Relaxed structures from a DFT study of As on C's site at the Lomer edge dislocation in C (Fd-3m)

They can include metastable forms and reference structures, such as a clean host or a free molecule. Learned potentials proposed many of the starting structures, and made any amorphous part.

The defect in the dipole's cell (AsC559, charge +1), relaxed in r2SCAN:
560
Lattice="12.608 -12.6352 -1.2587 12.6073 12.6352 1.2585 0 0 10.0687" pbc="T T T"
C 12.606 -11.263 -0.001
C 13.98 -10.372 -0.001
C 11.469 -10.327 -0.001
C 12.908 -7.663 -0.001
C 15.444 -7.685 -0.001
C 7.977 -7.567 0
C 10.436 -7.628 -0.001
C 11.686 -6.756 -0.001
C 14.188 -6.768 -0.001
C 16.749 -6.78 -0.001
C 6.725 -6.734 0
C 9.224 -6.739 -0.001
C 5.485 -4.229 0
C 7.965 -4.23 -0.001
C 10.4 -4.132 -0.001
C 12.866 -4.07 -0.001
C 15.41 -4.032 -0.001
C 18.012 -3.97 -0.001
C 20.634 -3.969 0
C 6.725 -3.432 0
C 4.315 -3.3 0.001
C 9.136 -3.304 -0.001
C 11.559 -3.191 -0.001
C 14.063 -3.149 -0.001
C 16.646 -3.088 -0.001
C 22.002 -3.084 0.001
C 19.324 -2.996 0
C 5.927 -0.844 0
C 7.525 -0.849 0
C 0.984 -0.457 0.003
C 3.507 -0.53 0.003
C 9.951 -0.549 0
C 12.465 -0.476 0
C 15 -0.427 0
C 23.655 -0.408 0.004
C 17.608 -0.312 0
C 21.051 -0.307 0
C 12.466 -12.148 1.256
C 14.064 -9.479 1.258
C 11.559 -9.437 1.258
C 12.866 -8.558 1.258
C 15.411 -8.597 1.258
C 10.399 -8.497 1.258
C 6.724 -5.899 1.258
C 9.224 -5.892 1.258
C 11.686 -5.874 1.258
C 14.189 -5.861 1.258
C 16.749 -5.851 1.258
C 19.324 -5.847 1.258
C 5.472 -5.065 1.258
C 7.977 -5.065 1.258
C 10.436 -5.002 1.258
C 12.908 -4.966 1.258
C 15.443 -4.945 1.258
C 18.03 -4.904 1.258
C 6.725 -2.624 1.258
C 4.381 -2.432 1.258
C 9.07 -2.439 1.258
C 11.469 -2.299 1.258
C 13.979 -2.255 1.258
C 16.581 -2.184 1.258
C 22.07 -2.179 1.258
C 19.323 -2.072 1.258
C 5.641 -1.671 1.258
C 7.811 -1.676 1.258
C 3.323 -1.422 1.258
C 10.132 -1.436 1.258
C 12.606 -1.362 1.258
C 15.14 -1.311 1.258
C 23.515 -1.296 1.258
C 17.774 -1.19 1.258
C 20.881 -1.184 1.258
C 5.172 1.196 1.258
C 8.275 1.183 1.259
C 2.536 1.321 1.258
C 10.911 1.305 1.259
C 13.447 1.356 1.259
C 15.924 1.43 1.259
C 22.737 1.446 1.258
C 18.248 1.672 1.259
C 20.418 1.678 1.258
C 6.714 2.074 1.258
C 3.975 2.191 1.258
C 9.462 2.177 1.26
C 12.072 2.249 1.259
C 14.585 2.293 1.259
C 16.988 2.432 1.26
C 21.675 2.446 1.258
C 19.331 2.625 1.258
C 5.422 4.907 1.258
C 8.008 4.902 1.259
C 10.597 4.94 1.26
C 13.142 4.965 1.258
C 15.622 4.998 1.26
C 18.08 5.065 1.259
C 6.715 5.848 1.258
C 9.29 5.85 1.26
C 11.856 5.86 1.261
C 14.368 5.872 1.261
C 16.833 5.892 1.259
C 15.658 8.508 1.262
C 10.631 8.607 1.262
C 13.184 8.572 1.287
C 11.98 9.498 1.267
C 14.502 9.457 1.267
C 12.607 -11.264 2.515
C 13.98 -10.373 2.516
C 11.469 -10.329 2.516
C 12.908 -7.663 2.516
C 15.444 -7.685 2.516
C 7.977 -7.567 2.516
C 10.436 -7.629 2.516
C 11.686 -6.756 2.516
C 14.189 -6.768 2.516
C 16.749 -6.78 2.516
C 6.725 -6.734 2.516
C 9.224 -6.739 2.516
C 5.485 -4.229 2.516
C 7.965 -4.23 2.516
C 10.4 -4.132 2.516
C 12.866 -4.07 2.516
C 15.41 -4.033 2.516
C 18.012 -3.97 2.516
C 20.634 -3.969 2.515
C 6.725 -3.432 2.516
C 4.315 -3.3 2.515
C 9.136 -3.304 2.516
C 11.559 -3.191 2.516
C 14.063 -3.149 2.516
C 16.646 -3.088 2.516
C 22.002 -3.084 2.515
C 19.323 -2.996 2.516
C 5.927 -0.844 2.516
C 7.525 -0.85 2.516
C 0.984 -0.457 2.513
C 3.507 -0.53 2.513
C 9.951 -0.55 2.516
C 12.465 -0.477 2.516
C 15 -0.428 2.516
C 23.655 -0.408 2.511
C 17.608 -0.313 2.516
C 21.051 -0.307 2.515
C 5.003 0.317 2.515
C 8.444 0.308 2.516
C 2.397 0.437 2.515
C 11.053 0.421 2.516
C 13.588 0.47 2.516
C 16.104 0.543 2.516
C 22.556 0.56 2.513
C 18.534 0.845 2.516
C 20.132 0.851 2.516
C 6.716 2.998 2.517
C 4.04 3.094 2.517
C 9.396 3.084 2.517
C 11.985 3.145 2.516
C 14.495 3.187 2.516
C 16.921 3.3 2.516
C 21.743 3.31 2.517
C 19.332 3.433 2.516
C 5.405 3.974 2.517
C 8.027 3.968 2.517
C 10.634 4.029 2.516
C 13.184 4.067 2.516
C 15.656 4.128 2.516
C 18.091 4.23 2.516
C 20.571 4.234 2.517
C 16.832 6.741 2.516
C 9.291 6.782 2.516
C 11.856 6.773 2.516
C 14.368 6.76 2.516
C 15.62 7.634 2.516
C 8.009 7.732 2.516
C 10.598 7.69 2.516
C 13.142 7.672 2.516
C 12.067 10.394 2.516
C 14.591 10.351 2.516
C 13.45 11.287 2.516
C 13.184 8.572 3.746
C 12.466 -12.15 3.774
C 14.064 -9.48 3.775
C 11.559 -9.438 3.775
C 12.866 -8.559 3.775
C 15.41 -8.597 3.775
C 10.4 -8.498 3.775
C 6.726 -5.9 3.774
C 9.225 -5.893 3.775
C 11.687 -5.874 3.775
C 14.188 -5.861 3.775
C 16.748 -5.851 3.775
C 19.321 -5.847 3.774
C 5.474 -5.065 3.774
C 7.978 -5.065 3.775
C 10.437 -5.002 3.775
C 12.908 -4.966 3.775
C 15.443 -4.945 3.775
C 18.029 -4.904 3.774
C 6.726 -2.624 3.774
C 4.382 -2.431 3.772
C 9.07 -2.439 3.775
C 11.469 -2.299 3.775
C 13.979 -2.255 3.775
C 16.581 -2.185 3.775
C 22.068 -2.177 3.771
C 19.322 -2.072 3.774
C 5.642 -1.671 3.774
C 7.811 -1.675 3.775
C 3.328 -1.415 3.766
C 10.132 -1.436 3.775
C 12.606 -1.362 3.775
C 15.14 -1.311 3.775
C 23.509 -1.285 3.763
C 17.774 -1.19 3.775
C 20.88 -1.183 3.774
C 5.17 1.194 3.775
C 8.274 1.183 3.774
C 2.535 1.319 3.774
C 10.91 1.305 3.774
C 13.447 1.356 3.774
C 15.924 1.43 3.774
C 22.739 1.443 3.774
C 18.248 1.671 3.773
C 20.418 1.677 3.775
C 6.714 2.073 3.775
C 3.975 2.19 3.775
C 9.462 2.177 3.773
C 12.072 2.249 3.773
C 14.585 2.293 3.773
C 16.989 2.432 3.773
C 21.676 2.444 3.775
C 19.332 2.624 3.774
C 5.422 4.907 3.775
C 8.008 4.902 3.774
C 10.597 4.94 3.773
C 13.142 4.965 3.775
C 15.622 4.998 3.773
C 18.08 5.065 3.774
C 6.715 5.848 3.774
C 9.29 5.85 3.773
C 11.856 5.86 3.772
C 14.368 5.872 3.772
C 16.833 5.892 3.773
C 15.658 8.508 3.771
C 10.631 8.607 3.771
C 11.98 9.498 3.766
C 14.502 9.457 3.766
C 12.607 -11.265 5.034
C 13.98 -10.374 5.034
C 11.469 -10.33 5.034
C 12.908 -7.663 5.033
C 15.443 -7.685 5.033
C 7.979 -7.568 5.033
C 10.437 -7.629 5.033
C 11.687 -6.756 5.034
C 14.188 -6.769 5.033
C 16.747 -6.78 5.033
C 6.728 -6.735 5.033
C 9.226 -6.739 5.033
C 5.489 -4.23 5.032
C 7.967 -4.23 5.033
C 10.4 -4.132 5.034
C 12.866 -4.07 5.034
C 15.409 -4.033 5.033
C 18.01 -3.97 5.033
C 20.627 -3.97 5.032
C 6.727 -3.431 5.033
C 4.318 -3.299 5.032
C 9.137 -3.304 5.033
C 11.559 -3.191 5.033
C 14.063 -3.149 5.033
C 16.646 -3.088 5.033
C 21.999 -3.083 5.031
C 19.322 -2.996 5.033
C 5.926 -0.845 5.033
C 7.524 -0.849 5.033
C 0.985 -0.458 5.031
C 3.503 -0.534 5.032
C 9.951 -0.549 5.033
C 12.465 -0.476 5.033
C 15 -0.427 5.033
C 23.659 -0.412 5.031
C 17.608 -0.313 5.033
C 21.052 -0.308 5.033
C 5.002 0.316 5.033
C 8.445 0.309 5.033
C 2.396 0.435 5.033
C 11.053 0.421 5.033
C 13.588 0.47 5.033
C 16.104 0.543 5.033
C 22.558 0.556 5.033
C 18.533 0.846 5.033
C 20.132 0.85 5.033
C 6.715 2.997 5.033
C 4.039 3.093 5.033
C 9.392 3.077 5.028
C 11.984 3.14 5.031
C 14.497 3.183 5.031
C 16.926 3.294 5.028
C 21.744 3.308 5.033
C 19.334 3.432 5.032
C 5.404 3.973 5.033
C 8.024 3.966 5.031
C 10.624 4.015 5.025
C 13.184 4.062 5.03
C 15.665 4.116 5.024
C 18.094 4.228 5.031
C 20.573 4.233 5.033
C 16.836 6.74 5.031
C 9.285 6.779 5.03
C 11.847 6.772 5.025
C 14.375 6.759 5.024
C 15.624 7.634 5.028
C 8.006 7.731 5.032
C 10.593 7.69 5.027
C 13.146 7.682 4.979
C 12.055 10.418 5.012
C 14.607 10.373 5.014
C 13.453 11.297 5.026
C 13.201 8.7 6.116
C 12.466 -12.15 6.293
C 14.064 -9.48 6.292
C 11.559 -9.438 6.292
C 12.866 -8.559 6.292
C 15.41 -8.597 6.292
C 10.4 -8.498 6.292
C 6.735 -5.9 6.292
C 9.227 -5.893 6.292
C 11.687 -5.874 6.292
C 14.188 -5.861 6.292
C 16.745 -5.851 6.292
C 19.311 -5.847 6.292
C 5.49 -5.066 6.292
C 7.982 -5.066 6.292
C 10.438 -5.002 6.292
C 12.908 -4.966 6.292
C 15.442 -4.945 6.292
C 18.023 -4.905 6.292
C 6.725 -2.624 6.292
C 4.38 -2.433 6.292
C 9.07 -2.439 6.292
C 11.469 -2.299 6.292
C 13.979 -2.255 6.292
C 16.581 -2.185 6.292
C 22.072 -2.181 6.292
C 19.322 -2.073 6.292
C 5.64 -1.672 6.292
C 7.811 -1.675 6.292
C 3.322 -1.422 6.292
C 10.132 -1.436 6.292
C 12.606 -1.362 6.292
C 15.14 -1.311 6.292
C 23.517 -1.296 6.292
C 17.774 -1.19 6.292
C 20.883 -1.184 6.292
C 5.17 1.194 6.292
C 8.275 1.184 6.292
C 2.535 1.318 6.292
C 10.91 1.304 6.292
C 13.448 1.355 6.291
C 15.925 1.429 6.291
C 22.739 1.442 6.292
C 18.248 1.672 6.291
C 20.418 1.677 6.292
C 6.714 2.073 6.292
C 3.974 2.189 6.292
C 9.463 2.177 6.291
C 12.071 2.247 6.291
C 14.586 2.291 6.291
C 16.988 2.432 6.291
C 21.677 2.443 6.292
C 19.332 2.624 6.292
C 5.419 4.906 6.292
C 8.002 4.9 6.29
C 10.578 4.913 6.274
C 13.142 4.95 6.291
C 15.639 4.973 6.274
C 18.085 5.063 6.29
C 6.709 5.847 6.291
C 9.275 5.845 6.286
C 11.817 5.818 6.27
C 14.399 5.831 6.269
C 16.842 5.888 6.287
C 15.663 8.507 6.283
C 10.619 8.602 6.282
C 11.969 9.54 6.255
C 14.523 9.491 6.256
C 12.607 -11.264 7.552
C 13.98 -10.373 7.551
C 11.469 -10.329 7.551
C 12.908 -7.663 7.551
C 15.443 -7.685 7.551
C 7.979 -7.567 7.551
C 10.437 -7.629 7.551
C 11.687 -6.756 7.551
C 14.188 -6.768 7.551
C 16.747 -6.78 7.551
C 6.728 -6.735 7.552
C 9.225 -6.739 7.551
C 5.489 -4.23 7.552
C 7.967 -4.23 7.551
C 10.4 -4.132 7.551
C 12.866 -4.07 7.551
C 15.409 -4.032 7.551
C 18.01 -3.97 7.551
C 20.627 -3.97 7.552
C 6.727 -3.431 7.552
C 4.318 -3.299 7.553
C 9.137 -3.304 7.551
C 11.559 -3.191 7.551
C 14.063 -3.149 7.551
C 16.646 -3.088 7.551
C 21.999 -3.083 7.553
C 19.322 -2.996 7.552
C 5.926 -0.845 7.551
C 7.524 -0.849 7.551
C 0.985 -0.458 7.554
C 3.503 -0.534 7.553
C 9.951 -0.549 7.551
C 12.465 -0.476 7.551
C 15 -0.427 7.551
C 23.659 -0.412 7.553
C 17.608 -0.312 7.551
C 21.052 -0.308 7.551
C 5.002 0.316 7.551
C 8.445 0.309 7.551
C 2.396 0.435 7.552
C 11.053 0.421 7.551
C 13.588 0.47 7.551
C 16.104 0.543 7.551
C 22.558 0.556 7.551
C 18.533 0.846 7.551
C 20.132 0.851 7.551
C 6.715 2.998 7.551
C 4.039 3.093 7.551
C 9.393 3.078 7.551
C 11.984 3.138 7.551
C 14.498 3.181 7.551
C 16.925 3.296 7.551
C 21.744 3.308 7.551
C 19.333 3.432 7.551
C 5.404 3.973 7.551
C 8.024 3.966 7.551
C 10.627 4.015 7.551
C 13.185 4.057 7.551
C 15.662 4.117 7.551
C 18.093 4.228 7.551
C 20.573 4.233 7.551
C 11.667 6.642 7.551
C 14.53 6.629 7.551
C 16.866 6.738 7.551
C 9.246 6.779 7.551
C 15.669 7.626 7.551
C 7.986 7.729 7.551
C 10.529 7.674 7.551
As 13.118 7.672 7.551
C 12.076 10.405 7.551
C 14.59 10.36 7.551
C 13.451 11.293 7.551
C 12.466 -12.148 8.812
C 14.064 -9.479 8.809
C 11.559 -9.437 8.809
C 12.866 -8.558 8.809
C 15.41 -8.597 8.809
C 10.4 -8.498 8.809
C 6.726 -5.9 8.81
C 9.225 -5.892 8.81
C 11.687 -5.874 8.809
C 14.188 -5.861 8.809
C 16.748 -5.851 8.81
C 19.321 -5.847 8.81
C 5.474 -5.065 8.811
C 7.978 -5.065 8.81
C 10.436 -5.001 8.809
C 12.908 -4.966 8.809
C 15.443 -4.945 8.809
C 18.029 -4.904 8.81
C 6.726 -2.623 8.81
C 4.382 -2.431 8.812
C 9.07 -2.439 8.81
C 11.469 -2.299 8.809
C 13.979 -2.255 8.809
C 16.581 -2.184 8.809
C 22.068 -2.177 8.813
C 19.322 -2.072 8.81
C 5.642 -1.671 8.81
C 7.811 -1.675 8.81
C 3.328 -1.415 8.819
C 10.132 -1.435 8.81
C 12.606 -1.362 8.809
C 15.14 -1.311 8.809
C 23.509 -1.285 8.821
C 17.774 -1.19 8.81
C 20.88 -1.183 8.81
C 5.17 1.194 8.81
C 8.275 1.184 8.81
C 2.535 1.319 8.81
C 10.91 1.304 8.81
C 13.448 1.355 8.81
C 15.924 1.429 8.81
C 22.739 1.443 8.81
C 18.248 1.672 8.81
C 20.418 1.677 8.809
C 6.714 2.074 8.81
C 3.975 2.19 8.81
C 9.463 2.177 8.811
C 12.071 2.247 8.811
C 14.586 2.291 8.811
C 16.988 2.432 8.811
C 21.676 2.444 8.809
C 19.332 2.625 8.81
C 5.42 4.907 8.81
C 8.002 4.9 8.812
C 10.578 4.913 8.827
C 13.142 4.95 8.81
C 15.639 4.973 8.827
C 18.085 5.063 8.811
C 6.71 5.847 8.81
C 9.275 5.845 8.815
C 11.817 5.818 8.831
C 14.399 5.831 8.832
C 16.842 5.888 8.814
C 15.663 8.507 8.819
C 10.619 8.602 8.819
C 11.969 9.54 8.847
C 14.523 9.491 8.845
C 13.201 8.7 8.986
C 5.004 0.317 10.069
C 8.445 0.309 10.069
C 2.397 0.437 10.07
C 11.053 0.421 10.069
C 13.588 0.47 10.069
C 16.104 0.543 10.068
C 22.556 0.56 10.071
C 18.533 0.846 10.069
C 20.131 0.851 10.068
C 6.715 2.998 10.069
C 4.04 3.094 10.068
C 9.392 3.077 10.073
C 11.984 3.14 10.071
C 14.497 3.183 10.07
C 16.926 3.294 10.073
C 21.743 3.309 10.068
C 19.333 3.433 10.069
C 5.404 3.973 10.068
C 8.024 3.966 10.07
C 10.624 4.015 10.077
C 13.184 4.062 10.071
C 15.665 4.116 10.077
C 18.094 4.228 10.07
C 20.572 4.233 10.068
C 16.836 6.74 10.071
C 9.285 6.779 10.071
C 11.847 6.772 10.076
C 14.375 6.76 10.077
C 15.624 7.634 10.074
C 8.006 7.731 10.07
C 10.593 7.69 10.074
C 13.146 7.682 10.123
C 12.055 10.418 10.089
C 14.607 10.373 10.087
C 13.453 11.297 10.075
